Relaxed structures from a DFT study of these cases:
- MoCl5 adsorbed on a full inhibitor layer of benzoic acid (bound by PhCOOH + NH2* → C7H5O2* + NH3; 4.3 per nm²) on amorphous Si3N4 with 4.3 NH2 and 4.3 NH per nm²
- the reaction N-H* + MoCl5 → N-MoCl4* + HCl at a full inhibitor layer of benzoic acid (bound by PhCOOH + NH2* → C7H5O2* + NH3; 4.3 per nm²) on amorphous Si3N4 with 4.3 NH2 and 4.3 NH per nm²
- the reaction [C7H5O2]* + MoCl5 → Cl* + [C7H5O2]MoCl4 at a full inhibitor layer of benzoic acid (bound by PhCOOH + NH2* → C7H5O2* + NH3; 4.3 per nm²) on amorphous Si3N4 with 4.3 NH2 and 4.3 NH per nm²
- MoCl5 adsorbed on a full inhibitor layer of benzoic acid (bound by PhCOOH + NH2* → C7H5O2* + NH3; 4.3 per nm²), less one molecule per cell, on amorphous Si3N4 with 4.3 NH2 and 4.3 NH per nm²
- the reaction N-H* + MoCl5 → N-MoCl4* + HCl at a full inhibitor layer of benzoic acid (bound by PhCOOH + NH2* → C7H5O2* + NH3; 4.3 per nm²), less one molecule per cell, on amorphous Si3N4 with 4.3 NH2 and 4.3 NH per nm²
- the reaction [C7H5O2]* + MoCl5 → Cl* + [C7H5O2]MoCl4 at a full inhibitor layer of benzoic acid (bound by PhCOOH + NH2* → C7H5O2* + NH3; 4.3 per nm²), less one molecule per cell, on amorphous Si3N4 with 4.3 NH2 and 4.3 NH per nm²

They can include metastable forms and reference structures, such as a clean host or a free molecule. Learned potentials proposed many of the starting structures, and made any amorphous part.

A slab (C28Cl5H40MoN42O8Si31, net moment 1 μB), relaxed in r2SCAN+rVV10 with the first 39 atoms held:
155
Lattice="10.7284 0 0 0.5929 10.8538 0 0 0 30" pbc="T T F"
H 2.188 4.547 6
H 5.754 2.33 6.18
H 10.494 4.261 6.169
H 3.997 7.335 6.398
H 6.981 8.052 6.418
H 3.483 2.948 6.589
H 6.258 10.457 6.727
H 5.228 4.859 6.786
Si 1.007 4.577 6.898
H 1.956 8.568 7.009
H 10.335 1.802 7.178
N 3.734 6.919 7.282
Si 5.192 1.868 7.478
N 3.711 2.662 7.536
N 8.811 6.255 7.483
H 2.967 10.382 7.474
N 5.474 0.144 7.553
H 8.732 0.884 7.606
H 11.187 8.916 7.608
N 0.959 6.191 7.706
Si 7.428 7.49 7.714
N 8.138 0.096 7.828
Si 4.791 5.75 7.882
Si 2.231 7.385 7.867
N 10.335 8.554 8.019
N 1.193 3.546 8.275
Si 10.277 6.88 8.401
N 3.258 10.443 8.433
Si 10.619 2.415 8.501
N 6.178 6.616 8.522
Si 6.697 0.455 8.707
N 6.376 2.136 8.839
Si 2.889 3.427 8.774
Si 9.291 9.658 8.783
Si 8.696 4.95 8.914
N 7.897 8.588 8.904
N 9.094 3.269 8.985
N 3.942 4.813 9.137
N 2.371 7.853 9.543
Si 2.261 0.799 9.612
N 0.539 1.139 9.567
Si 3.474 9.258 9.633
Si 7.491 3.032 9.837
N 9.799 5.962 9.784
N 7.267 4.742 9.879
N 3.091 2.262 9.986
N 4.98 8.645 10.019
Si 6.646 8.917 10.041
Si 6.42 6.199 10.219
N 7.109 10.529 10.344
N 9.646 10.511 10.318
Si 3.929 5.093 10.83
N 3.418 10.558 10.805
Si 10.52 0.266 10.91
Si 1.959 7.075 11.112
N 7.046 7.582 11.08
N 5.002 6.301 11.226
N 2.299 5.347 11.266
Si 10.034 5.752 11.45
N 7.755 2.468 11.463
Si 8.43 10.316 11.518
Si 3.667 2.458 11.608
N 4.656 3.805 11.647
Si 4.696 7.948 11.644
N 0.953 9.682 11.633
N 11.102 7.062 11.747
N 10.524 4.109 11.79
N 4.744 1.261 12.17
N 3.03 8 12.153
N 10.473 1.369 12.272
Si 9.415 2.784 12.294
Si 1.442 4.225 12.298
Si 4.368 10.714 12.264
N 8.944 8.842 12.381
Si 6.438 1.72 12.497
N 2.211 2.692 12.528
N 8.72 6.004 12.509
Si 7.924 7.477 12.515
Si 10.628 8.567 12.457
H 4.848 4.116 12.599
N 5.278 9.295 12.589
N 7.395 0.377 12.89
Si 2.125 9.361 12.87
Si 1.278 1.396 13.198
H 8.585 5.281 13.217
N 2.926 10.839 13.305
H 5.533 9.179 13.561
H 7.854 10.698 13.738
O 1.332 4.88 13.849
O 6.903 7.501 13.844
O 6.264 2.711 13.856
N 9.002 3.346 13.86
N 0.853 8.798 13.892
O 3.549 5.09 14.182
H 8.315 2.859 14.411
H 9.803 3.577 14.437
C 2.412 5.179 14.598
O 0.734 1.777 14.722
H 0.9 8.163 14.676
H 4.579 7.549 14.775
C 5.869 2.131 15.021
O 5.564 0.961 15.088
C 7.305 7.728 15.12
H 6.979 4.637 15.203
H 10.704 6.011 15.493
O 8.446 7.539 15.478
C 4.871 8.154 15.626
O 2.73 2.201 15.675
C 1.529 2.116 15.768
C 2.05 5.632 15.954
C 6.222 8.272 15.972
H 9.564 1.985 16.135
C 6.576 4.277 16.142
H 2.855 8.68 16.146
C 5.938 3.035 16.191
C 0.746 6.039 16.254
C 3.904 8.772 16.405
H 4.04 5.338 16.682
C 3.039 5.663 16.936
C 10.088 2.343 17.011
C 0.754 2.411 16.992
C 6.587 8.968 17.127
C 6.714 5.029 17.303
H 7.244 5.974 17.275
H 4.91 1.607 17.401
C 5.407 2.569 17.397
H 7.637 9.044 17.381
C 0.445 6.498 17.527
C 4.272 9.493 17.535
H 10.169 6.835 17.746
C 5.611 9.575 17.903
Cl 10.126 9.863 17.972
C 9.39 2.713 18.149
C 1.445 2.814 18.136
H 2.527 2.869 18.098
H 3.509 9.978 18.134
H 8.308 2.677 18.152
C 2.727 6.105 18.212
C 5.517 3.34 18.544
C 6.181 4.565 18.5
C 1.435 6.53 18.505
H 5.899 10.124 18.792
H 3.496 6.127 18.976
C 10.081 3.123 19.284
C 0.744 3.161 19.28
H 6.287 5.157 19.402
H 5.093 2.985 19.477
H 1.195 6.882 19.503
Cl 8.914 7.691 20.034
Cl 7.619 0.605 20.115
H 9.536 3.409 20.176
H 1.28 3.479 20.167
Mo 9.687 9.795 20.253
Cl 1.153 10.154 20.603
Cl 9.392 9.625 22.544

A slab (C28Cl5H40MoN42O8Si31, net moment 1 μB), relaxed in r2SCAN+rVV10 with the first 39 atoms held:
155
Lattice="10.7284 0 0 0.5929 10.8538 0 0 0 30" pbc="T T F"
H 2.188 4.547 6
H 5.754 2.33 6.18
H 10.494 4.261 6.169
H 3.997 7.335 6.398
H 6.981 8.052 6.418
H 3.483 2.948 6.589
H 6.258 10.457 6.727
H 5.228 4.859 6.786
Si 1.007 4.577 6.898
H 1.956 8.568 7.009
H 10.335 1.802 7.178
N 3.734 6.919 7.282
Si 5.192 1.868 7.478
N 3.711 2.662 7.536
N 8.811 6.255 7.483
H 2.967 10.382 7.474
N 5.474 0.144 7.553
H 8.732 0.884 7.606
H 11.187 8.916 7.608
N 0.959 6.191 7.706
Si 7.428 7.49 7.714
N 8.138 0.096 7.828
Si 4.791 5.75 7.882
Si 2.231 7.385 7.867
N 10.335 8.554 8.019
N 1.193 3.546 8.275
Si 10.277 6.88 8.401
N 3.258 10.443 8.433
Si 10.619 2.415 8.501
N 6.178 6.616 8.522
Si 6.697 0.455 8.707
N 6.376 2.136 8.839
Si 2.889 3.427 8.774
Si 9.291 9.658 8.783
Si 8.696 4.95 8.914
N 7.897 8.588 8.904
N 9.094 3.269 8.985
N 3.942 4.813 9.137
N 2.371 7.853 9.543
Si 2.262 0.799 9.612
N 0.542 1.138 9.562
Si 3.473 9.259 9.634
Si 7.49 3.031 9.838
N 9.8 5.962 9.783
N 7.265 4.741 9.877
N 3.088 2.264 9.989
N 4.98 8.647 10.024
Si 6.644 8.918 10.04
Si 6.42 6.198 10.219
N 7.108 10.529 10.342
N 9.646 10.517 10.312
Si 3.928 5.093 10.831
N 3.419 10.559 10.807
Si 10.521 0.268 10.904
Si 1.961 7.075 11.113
N 7.04 7.584 11.084
N 5.001 6.3 11.226
N 2.3 5.347 11.272
Si 10.037 5.75 11.447
N 7.753 2.468 11.464
Si 8.432 10.32 11.513
Si 3.665 2.458 11.61
N 4.655 3.805 11.65
Si 4.697 7.946 11.647
N 0.956 9.685 11.629
N 11.104 7.062 11.748
N 10.528 4.109 11.792
N 4.744 1.259 12.161
N 3.03 8.002 12.151
N 10.473 1.371 12.262
Si 9.414 2.786 12.295
Si 1.443 4.23 12.31
Si 4.37 10.713 12.266
N 8.952 8.845 12.362
Si 6.435 1.718 12.496
N 2.214 2.695 12.539
N 8.714 5.998 12.492
Si 7.938 7.48 12.504
Si 10.633 8.57 12.453
H 4.85 4.118 12.601
N 5.276 9.291 12.601
N 7.392 0.374 12.888
Si 2.127 9.364 12.867
Si 1.274 1.398 13.193
H 8.59 5.286 13.213
N 2.927 10.844 13.307
H 5.537 9.174 13.572
H 7.837 10.687 13.729
O 6.25 2.699 13.859
N 8.989 3.349 13.857
O 1.319 4.891 13.859
O 6.966 7.528 13.871
N 0.855 8.805 13.89
O 3.532 5.132 14.196
H 8.28 2.879 14.395
H 9.78 3.568 14.45
C 2.393 5.214 14.608
O 0.689 1.758 14.704
H 0.908 8.162 14.668
C 5.805 2.119 15.009
H 4.76 7.646 14.975
O 5.483 0.952 15.058
C 7.491 7.775 15.096
H 6.955 4.595 15.229
O 8.665 7.596 15.339
H 10.679 6.061 15.503
C 1.394 2.17 15.784
O 2.588 2.352 15.759
C 5.129 8.229 15.812
H 9.464 1.638 16.037
C 2.024 5.676 15.962
C 6.504 8.328 16.043
C 5.851 3.015 16.183
C 6.525 4.238 16.157
C 0.719 6.079 16.266
H 3.173 8.762 16.512
H 4.015 5.381 16.687
C 4.241 8.839 16.685
C 9.886 2.088 16.927
C 3.014 5.703 16.944
C 0.522 2.398 16.957
C 6.982 9.004 17.169
C 6.662 4.975 17.327
H 7.214 5.907 17.317
H 8.052 9.063 17.332
H 4.743 1.616 17.362
C 5.275 2.559 17.373
C 0.418 6.521 17.546
H 10.14 6.854 17.775
C 4.719 9.535 17.788
H 8.038 2.095 18.017
C 9.096 2.331 18.04
C 6.087 9.607 18.038
C 1.09 2.93 18.114
H 2.15 3.153 18.12
C 2.698 6.121 18.228
Cl 1.11 10.242 18.435
C 5.387 3.315 18.529
C 6.095 4.515 18.51
C 1.403 6.53 18.529
H 4.029 10.024 18.463
H 6.45 10.143 18.907
H 3.465 6.133 18.994
C 9.665 2.876 19.187
C 0.297 3.169 19.225
H 4.931 2.964 19.448
H 6.205 5.094 19.42
H 1.156 6.856 19.533
H 9.047 3.065 20.057
H 0.739 3.58 20.124
Cl 2.668 0.761 20.493
Mo 1.403 10.206 20.637
Cl 10.29 8.803 20.894
Cl 2.739 8.587 21.433
Cl 10.611 0.777 22.101

A slab (C28H40N42O8Si31), relaxed in r2SCAN+rVV10 with the first 39 atoms held:
149
Lattice="10.7284 0 0 0.5929 10.8538 0 0 0 27.5" pbc="T T F"
H 2.188 4.547 6
H 5.754 2.33 6.18
H 10.494 4.261 6.169
H 3.997 7.335 6.398
H 6.981 8.052 6.417
H 3.483 2.948 6.589
H 6.258 10.457 6.727
H 5.228 4.859 6.786
Si 1.007 4.577 6.898
H 1.956 8.568 7.009
H 10.335 1.802 7.178
N 3.734 6.919 7.282
Si 5.192 1.868 7.478
N 3.711 2.662 7.536
N 8.811 6.255 7.483
H 2.967 10.382 7.474
N 5.474 0.144 7.553
H 8.732 0.884 7.605
H 11.187 8.916 7.608
N 0.959 6.191 7.706
Si 7.428 7.49 7.714
N 8.138 0.096 7.828
Si 4.791 5.75 7.882
Si 2.231 7.385 7.867
N 10.335 8.554 8.019
N 1.193 3.546 8.275
Si 10.277 6.88 8.401
N 3.258 10.443 8.433
Si 10.619 2.415 8.501
N 6.178 6.616 8.522
Si 6.697 0.455 8.707
N 6.376 2.136 8.839
Si 2.889 3.427 8.774
Si 9.291 9.658 8.783
Si 8.696 4.95 8.914
N 7.897 8.588 8.904
N 9.094 3.269 8.985
N 3.942 4.813 9.137
N 2.371 7.853 9.543
Si 2.259 0.797 9.612
N 0.538 1.139 9.563
Si 3.479 9.263 9.636
Si 7.492 3.032 9.834
N 9.801 5.961 9.785
N 7.271 4.74 9.887
N 3.084 2.265 9.99
N 4.978 8.646 10.027
Si 6.638 8.917 10.038
Si 6.419 6.198 10.212
N 7.108 10.529 10.343
N 9.646 10.512 10.316
Si 3.931 5.094 10.829
N 3.404 10.564 10.809
Si 10.524 0.261 10.902
Si 1.96 7.076 11.111
N 7.046 7.581 11.079
N 5.006 6.296 11.233
N 2.301 5.345 11.276
Si 10.035 5.75 11.449
N 7.758 2.461 11.46
Si 8.429 10.319 11.513
Si 3.664 2.455 11.608
N 4.653 3.802 11.649
Si 4.696 7.947 11.637
N 0.953 9.679 11.631
N 10.523 4.106 11.795
N 11.103 7.059 11.752
N 4.742 1.258 12.168
N 3.031 7.996 12.155
N 10.477 1.364 12.266
Si 9.417 2.776 12.29
Si 1.442 4.223 12.302
Si 4.365 10.71 12.255
N 8.947 8.845 12.379
Si 6.435 1.717 12.484
N 2.213 2.692 12.543
N 8.724 6.004 12.512
Si 7.932 7.479 12.504
Si 10.63 8.567 12.455
H 4.858 4.115 12.597
N 5.276 9.291 12.597
N 7.393 0.378 12.892
Si 2.128 9.361 12.863
Si 1.28 1.386 13.19
H 8.578 5.28 13.215
N 2.932 10.836 13.317
H 5.496 9.174 13.577
H 7.816 10.681 13.721
O 6.257 2.719 13.839
N 9.002 3.327 13.863
O 1.318 4.879 13.86
O 6.94 7.515 13.865
N 0.857 8.8 13.893
O 3.53 5.11 14.223
H 8.345 2.803 14.419
H 9.807 3.564 14.431
C 2.383 5.198 14.613
O 0.705 1.744 14.715
H 0.922 8.138 14.654
H 4.661 7.586 14.891
C 5.838 2.162 15
O 5.527 0.994 15.091
C 7.392 7.776 15.109
H 7.023 4.626 15.171
O 8.544 7.592 15.44
H 10.664 6.067 15.474
C 4.986 8.222 15.708
C 1.429 2.122 15.787
O 2.624 2.297 15.759
C 2.003 5.683 15.96
C 6.35 8.356 15.988
H 9.509 1.565 16.105
C 6.585 4.299 16.106
C 5.895 3.086 16.158
C 0.7 6.105 16.241
H 2.995 8.775 16.283
C 4.052 8.873 16.501
H 3.986 5.396 16.709
C 2.984 5.732 16.949
C 9.943 2.032 16.979
C 0.576 2.344 16.981
C 6.765 9.105 17.091
H 7.302 5.98 17.229
C 6.734 5.058 17.261
H 7.826 9.198 17.29
H 4.771 1.727 17.358
C 5.316 2.662 17.356
C 0.393 6.601 17.5
C 4.471 9.646 17.578
H 10.117 6.953 17.7
C 5.825 9.749 17.88
H 8.103 2.095 18.083
C 9.164 2.319 18.092
C 1.158 2.918 18.111
H 2.214 3.159 18.086
C 2.665 6.201 18.213
H 3.737 10.168 18.181
C 5.437 3.441 18.496
C 6.16 4.631 18.453
C 1.374 6.645 18.487
H 6.15 10.35 18.721
H 3.429 6.237 18.981
C 9.744 2.91 19.209
C 0.377 3.202 19.221
H 6.276 5.23 19.35
H 4.976 3.119 19.423
H 1.131 7.026 19.472
H 9.132 3.147 20.072
H 0.826 3.667 20.091

A slab (C28Cl5H40MoN42O8Si31, net moment 1 μB), relaxed in r2SCAN+rVV10 with the first 39 atoms held:
155
Lattice="10.7284 0 0 0.5929 10.8538 0 0 0 30" pbc="T T F"
H 2.188 4.547 6
H 5.754 2.33 6.18
H 10.494 4.261 6.169
H 3.997 7.335 6.398
H 6.981 8.052 6.417
H 3.483 2.948 6.589
H 6.258 10.457 6.727
H 5.228 4.859 6.786
Si 1.007 4.577 6.898
H 1.956 8.568 7.009
H 10.335 1.802 7.178
N 3.734 6.919 7.282
Si 5.192 1.868 7.478
N 3.711 2.662 7.536
N 8.811 6.255 7.483
H 2.967 10.382 7.474
N 5.474 0.144 7.553
H 8.732 0.884 7.606
H 11.187 8.916 7.608
N 0.959 6.191 7.706
Si 7.428 7.49 7.714
N 8.138 0.096 7.828
Si 4.791 5.75 7.882
Si 2.231 7.385 7.867
N 10.335 8.554 8.019
N 1.193 3.546 8.275
Si 10.277 6.88 8.401
N 3.258 10.443 8.433
Si 10.619 2.415 8.501
N 6.178 6.616 8.522
Si 6.697 0.455 8.707
N 6.376 2.136 8.839
Si 2.889 3.427 8.774
Si 9.291 9.658 8.783
Si 8.696 4.95 8.914
N 7.897 8.588 8.904
N 9.094 3.269 8.985
N 3.942 4.813 9.137
N 2.371 7.853 9.543
Si 2.259 0.795 9.617
N 0.538 1.148 9.582
Si 3.471 9.268 9.637
N 9.82 5.954 9.799
Si 7.479 3.035 9.863
N 7.27 4.744 9.883
N 3.108 2.245 9.962
N 4.958 8.647 10.033
Si 6.617 8.911 10.017
Si 6.405 6.195 10.205
N 7.108 10.517 10.324
N 9.662 10.511 10.314
Si 3.943 5.089 10.827
N 3.387 10.557 10.824
Si 10.524 0.286 10.93
N 7.021 7.582 11.049
Si 1.967 7.074 11.112
N 2.304 5.354 11.244
N 4.993 6.305 11.227
N 7.747 2.482 11.509
Si 10.039 5.739 11.475
Si 8.426 10.269 11.471
Si 3.725 2.454 11.557
N 4.736 3.782 11.558
Si 4.692 7.947 11.655
N 0.917 9.67 11.656
N 0.395 7.046 11.812
N 10.565 4.132 11.913
N 4.77 1.243 12.127
N 3.002 8.01 12.178
N 10.524 1.381 12.313
Si 1.506 4.261 12.334
N 8.914 8.773 12.313
Si 4.376 10.714 12.274
Si 9.421 2.772 12.355
Si 10.581 8.549 12.419
Si 6.462 1.637 12.537
N 2.273 2.727 12.472
H 4.994 4.086 12.497
N 8.693 5.977 12.484
Si 7.861 7.425 12.488
N 5.255 9.282 12.613
N 7.441 0.296 12.846
Si 2.123 9.392 12.851
Si 1.347 1.467 13.197
H 8.51 5.265 13.191
N 2.315 0 13.308
H 5.646 9.214 13.543
O 3.848 5.21 13.717
H 8.012 10.619 13.709
O 6.816 7.427 13.801
N 8.949 3.191 13.912
O 1.633 4.936 13.935
N 0.758 8.861 13.979
O 6.269 2.323 14.085
H 8.041 2.972 14.288
C 2.884 5.165 14.446
O 6.831 5.3 14.528
H 9.651 3.239 14.634
O 1.03 2.028 14.75
O 5.417 0.351 14.793
C 6.678 6.472 14.76
H 10.941 5.311 14.851
C 5.958 1.404 15.052
O 3.231 2.078 15.19
Cl 8.674 8.948 15.386
H 4.86 8.436 15.514
C 2.095 2.131 15.597
Cl 9.918 5.732 15.56
Mo 10.927 9.346 15.71
H 4.81 4.09 15.793
C 3.037 5.285 15.909
Cl 9.661 0.614 16.001
H 7.158 3.719 16.004
C 6.369 7.01 16.106
H 1.375 6.577 16.32
C 5.436 8.018 16.332
C 6.451 1.724 16.407
Cl 2.373 9.838 16.358
C 4.151 4.638 16.452
C 7.105 2.914 16.728
C 2.205 6.031 16.733
H 10.594 3.272 16.803
C 1.769 2.294 17.031
H 7.807 5.696 16.984
H 6.468 10.629 17.075
C 7.085 6.475 17.177
C 6.355 0.703 17.357
C 0.604 2.894 17.499
H 3.633 1.383 17.554
C 5.219 8.47 17.627
Cl 10.654 8.281 17.747
C 4.372 4.674 17.816
H 4.461 9.221 17.808
C 2.726 1.834 17.94
C 7.668 3.064 17.989
C 2.458 6.101 18.095
H 8.181 3.984 18.239
H 5.212 4.136 18.236
C 6.911 6.973 18.456
C 6.913 0.863 18.613
C 3.524 5.404 18.64
H 1.817 6.707 18.722
C 5.969 7.968 18.684
C 7.58 2.043 18.928
C 0.408 3.043 18.865
H 10.248 3.542 19.229
H 6.856 0.055 19.333
C 2.505 1.941 19.301
H 7.503 6.579 19.274
H 3.706 5.438 19.709
H 5.806 8.346 19.687
C 1.346 2.554 19.766
H 8.04 2.162 19.902
H 3.242 1.561 19.998
H 1.177 2.659 20.832

A slab (C28Cl4H39MoN42O8Si31, net moment 1 μB), relaxed in r2SCAN+rVV10 with the first 39 atoms held:
153
Lattice="10.7284 0 0 0.5929 10.8538 0 0 0 30" pbc="T T F"
H 2.188 4.547 6
H 5.754 2.33 6.18
H 10.494 4.261 6.169
H 3.997 7.335 6.398
H 6.981 8.052 6.417
H 3.483 2.948 6.589
H 6.258 10.457 6.727
H 5.228 4.859 6.786
Si 1.007 4.577 6.898
H 1.956 8.568 7.009
H 10.335 1.802 7.178
N 3.734 6.919 7.282
Si 5.192 1.868 7.478
N 3.711 2.662 7.536
N 8.811 6.255 7.483
H 2.967 10.382 7.474
N 5.474 0.144 7.553
H 8.732 0.884 7.606
H 11.187 8.916 7.608
N 0.959 6.191 7.706
Si 7.428 7.49 7.714
N 8.138 0.096 7.828
Si 4.791 5.75 7.882
Si 2.231 7.385 7.867
N 10.335 8.554 8.019
N 1.193 3.546 8.275
Si 10.277 6.88 8.401
N 3.258 10.443 8.433
Si 10.619 2.415 8.501
N 6.178 6.616 8.522
Si 6.697 0.455 8.707
N 6.376 2.136 8.839
Si 2.889 3.427 8.774
Si 9.291 9.658 8.783
Si 8.696 4.95 8.914
N 7.897 8.588 8.904
N 9.094 3.269 8.985
N 3.942 4.813 9.137
N 2.371 7.853 9.543
Si 2.265 0.797 9.617
N 0.544 1.154 9.58
Si 3.476 9.262 9.633
N 9.807 5.961 9.79
Si 7.484 3.035 9.853
N 7.27 4.744 9.883
N 3.102 2.258 9.979
N 4.968 8.637 10.012
Si 6.623 8.921 10.02
Si 6.415 6.2 10.214
N 7.107 10.526 10.323
N 9.657 10.529 10.307
Si 3.934 5.084 10.833
N 3.406 10.555 10.811
Si 10.518 0.298 10.918
Si 1.972 7.061 11.104
N 7.008 7.603 11.086
N 5.001 6.291 11.23
N 2.299 5.338 11.266
N 7.737 2.489 11.502
Si 10.026 5.742 11.459
Si 8.43 10.306 11.477
Si 3.675 2.455 11.598
Si 4.711 7.941 11.633
N 0.945 9.69 11.63
N 4.667 3.799 11.654
N 10.525 4.115 11.843
N 0.389 7.047 11.767
N 4.748 1.255 12.149
N 3.027 8.001 12.141
N 10.474 1.375 12.308
Si 1.453 4.232 12.324
N 8.953 8.826 12.329
Si 4.375 10.713 12.261
Si 9.397 2.791 12.351
Si 10.622 8.553 12.4
Si 6.434 1.686 12.515
N 2.215 2.695 12.504
N 8.68 5.999 12.47
Si 7.909 7.483 12.502
H 4.847 4.123 12.605
N 5.257 9.285 12.599
N 7.397 0.337 12.844
Si 2.159 9.376 12.825
Si 1.296 1.415 13.203
H 8.515 5.309 13.203
N 2.925 10.849 13.294
H 5.714 9.213 13.495
H 7.849 10.634 13.673
N 8.964 3.278 13.912
O 1.412 4.84 13.906
O 7.021 7.645 13.918
N 0.853 8.814 13.889
O 6.226 2.49 14.01
O 3.617 5.269 14.059
H 8.062 3.175 14.347
H 9.678 3.613 14.54
C 2.525 5.177 14.586
O 0.874 1.778 14.785
O 5.591 0.511 14.888
O 7.134 5.598 14.852
C 5.892 1.678 15.046
C 6.955 6.785 14.97
Cl 9.943 6.953 15.335
O 3.023 2.132 15.363
H 5.461 9.06 15.481
Cl 9.614 10.623 15.555
C 1.876 1.943 15.695
Mo 11.02 8.914 15.725
H 5.31 4.239 15.866
C 2.297 5.432 16.023
H 0.42 4.404 16.142
H 4.124 6.529 16.197
C 6.676 7.453 16.261
Cl 2.44 9.408 16.261
C 5.994 2.273 16.393
C 5.896 8.604 16.359
H 10.057 1.937 16.684
C 5.634 3.589 16.669
C 1.171 4.953 16.692
C 3.258 6.154 16.728
C 1.431 1.868 17.101
H 6.648 0.393 17.19
H 7.823 5.988 17.321
C 6.387 1.416 17.425
C 7.216 6.879 17.414
C 10.812 1.869 17.456
C 5.642 9.164 17.603
H 5.015 10.045 17.673
H 3.458 1.842 17.794
C 5.651 4.03 17.986
Cl 10.62 8.534 18.027
C 2.415 1.819 18.09
C 1.021 5.171 18.052
C 3.089 6.406 18.08
H 5.341 5.039 18.214
H 10.88 4.781 18.566
H 3.821 7.005 18.609
C 6.999 7.469 18.649
C 6.432 1.875 18.732
C 1.977 5.903 18.745
C 6.206 8.608 18.746
C 10.447 1.8 18.792
C 6.054 3.184 19.013
H 9.398 1.798 19.061
C 2.047 1.749 19.424
H 6.748 1.208 19.526
H 7.455 7.043 19.534
H 6.027 9.063 19.713
C 0.7 1.734 19.776
H 1.842 6.102 19.802
H 6.066 3.547 20.035
H 2.811 1.706 20.191
H 0.415 1.674 20.819

A slab (C28H40N42O8Si31), relaxed in r2SCAN+rVV10 with the first 39 atoms held:
149
Lattice="10.7284 0 0 0.5929 10.8538 0 0 0 27.5" pbc="T T F"
H 2.188 4.547 6
H 5.754 2.33 6.18
H 10.494 4.261 6.169
H 3.997 7.335 6.398
H 6.981 8.052 6.417
H 3.483 2.948 6.589
H 6.258 10.457 6.727
H 5.228 4.859 6.786
Si 1.007 4.577 6.898
H 1.956 8.568 7.009
H 10.335 1.802 7.178
N 3.734 6.919 7.282
Si 5.192 1.868 7.478
N 3.711 2.662 7.536
N 8.811 6.255 7.483
H 2.967 10.382 7.474
N 5.474 0.144 7.553
H 8.732 0.884 7.605
H 11.187 8.916 7.608
N 0.959 6.191 7.706
Si 7.428 7.49 7.714
N 8.138 0.096 7.828
Si 4.791 5.75 7.882
Si 2.231 7.385 7.867
N 10.335 8.554 8.019
N 1.193 3.546 8.275
Si 10.277 6.88 8.401
N 3.258 10.443 8.433
Si 10.619 2.415 8.501
N 6.178 6.616 8.522
Si 6.697 0.455 8.707
N 6.376 2.136 8.839
Si 2.889 3.427 8.774
Si 9.291 9.658 8.783
Si 8.696 4.95 8.914
N 7.897 8.588 8.904
N 9.094 3.269 8.985
N 3.942 4.813 9.137
N 2.371 7.853 9.543
Si 2.259 0.798 9.612
N 0.538 1.138 9.562
Si 3.479 9.263 9.637
Si 7.492 3.032 9.834
N 9.802 5.961 9.785
N 7.271 4.74 9.887
N 3.084 2.265 9.99
N 4.978 8.646 10.028
Si 6.638 8.917 10.038
Si 6.418 6.198 10.212
N 7.109 10.529 10.343
N 9.647 10.512 10.316
Si 3.931 5.093 10.829
N 3.406 10.564 10.809
Si 10.525 0.261 10.901
Si 1.961 7.076 11.111
N 7.044 7.582 11.081
N 5.006 6.296 11.233
N 2.302 5.345 11.277
Si 10.036 5.75 11.449
N 7.759 2.461 11.46
Si 8.43 10.318 11.512
Si 3.665 2.455 11.608
N 4.654 3.802 11.648
Si 4.698 7.947 11.637
N 0.954 9.679 11.63
N 10.525 4.106 11.795
N 11.104 7.059 11.753
N 4.743 1.258 12.168
N 3.031 7.996 12.155
N 10.478 1.364 12.264
Si 9.417 2.776 12.289
Si 1.442 4.223 12.302
Si 4.366 10.71 12.256
N 8.947 8.844 12.376
Si 6.436 1.716 12.484
N 2.214 2.692 12.544
N 8.723 6.004 12.51
Si 7.932 7.479 12.504
Si 10.631 8.568 12.454
H 4.858 4.114 12.596
N 5.276 9.291 12.599
N 7.395 0.377 12.891
Si 2.129 9.361 12.864
Si 1.28 1.386 13.189
H 8.577 5.279 13.213
N 2.932 10.836 13.317
H 5.488 9.171 13.582
H 7.819 10.679 13.72
O 6.259 2.717 13.841
N 9.001 3.325 13.863
O 1.318 4.878 13.861
O 6.946 7.514 13.868
N 0.855 8.803 13.892
O 3.529 5.107 14.226
H 8.342 2.8 14.415
H 9.806 3.558 14.433
C 2.383 5.196 14.614
O 0.701 1.741 14.712
H 0.916 8.147 14.657
H 4.67 7.566 14.901
C 5.831 2.162 14.999
O 5.514 0.996 15.088
C 7.399 7.78 15.109
H 7.04 4.614 15.185
O 8.554 7.607 15.437
H 10.667 6.076 15.47
C 4.993 8.207 15.716
C 1.414 2.125 15.789
O 2.608 2.314 15.768
C 2.002 5.681 15.961
C 6.356 8.354 15.991
H 9.505 1.512 16.099
C 6.588 4.291 16.114
C 5.885 3.085 16.157
C 0.701 6.11 16.239
H 2.998 8.739 16.299
C 4.055 8.85 16.511
H 3.981 5.383 16.714
C 9.926 1.993 16.973
C 0.552 2.334 16.978
C 2.981 5.724 16.952
C 6.768 9.111 17.089
H 7.309 5.964 17.247
H 4.732 1.738 17.342
C 5.288 2.666 17.348
C 6.731 5.048 17.271
H 7.829 9.214 17.284
C 0.394 6.609 17.498
C 4.47 9.63 17.584
H 10.12 6.968 17.694
C 5.825 9.748 17.881
H 8.083 2.017 18.073
C 9.139 2.265 18.083
C 1.118 2.926 18.108
H 2.168 3.19 18.083
C 2.662 6.196 18.216
H 3.734 10.146 18.19
C 5.404 3.443 18.49
C 6.14 4.626 18.456
C 1.373 6.647 18.487
H 6.147 10.357 18.718
H 3.425 6.227 18.985
C 9.702 2.874 19.2
C 0.328 3.197 19.214
H 4.926 3.127 19.41
H 6.251 5.222 19.355
H 1.13 7.031 19.471
H 9.082 3.1 20.06
H 0.763 3.678 20.083
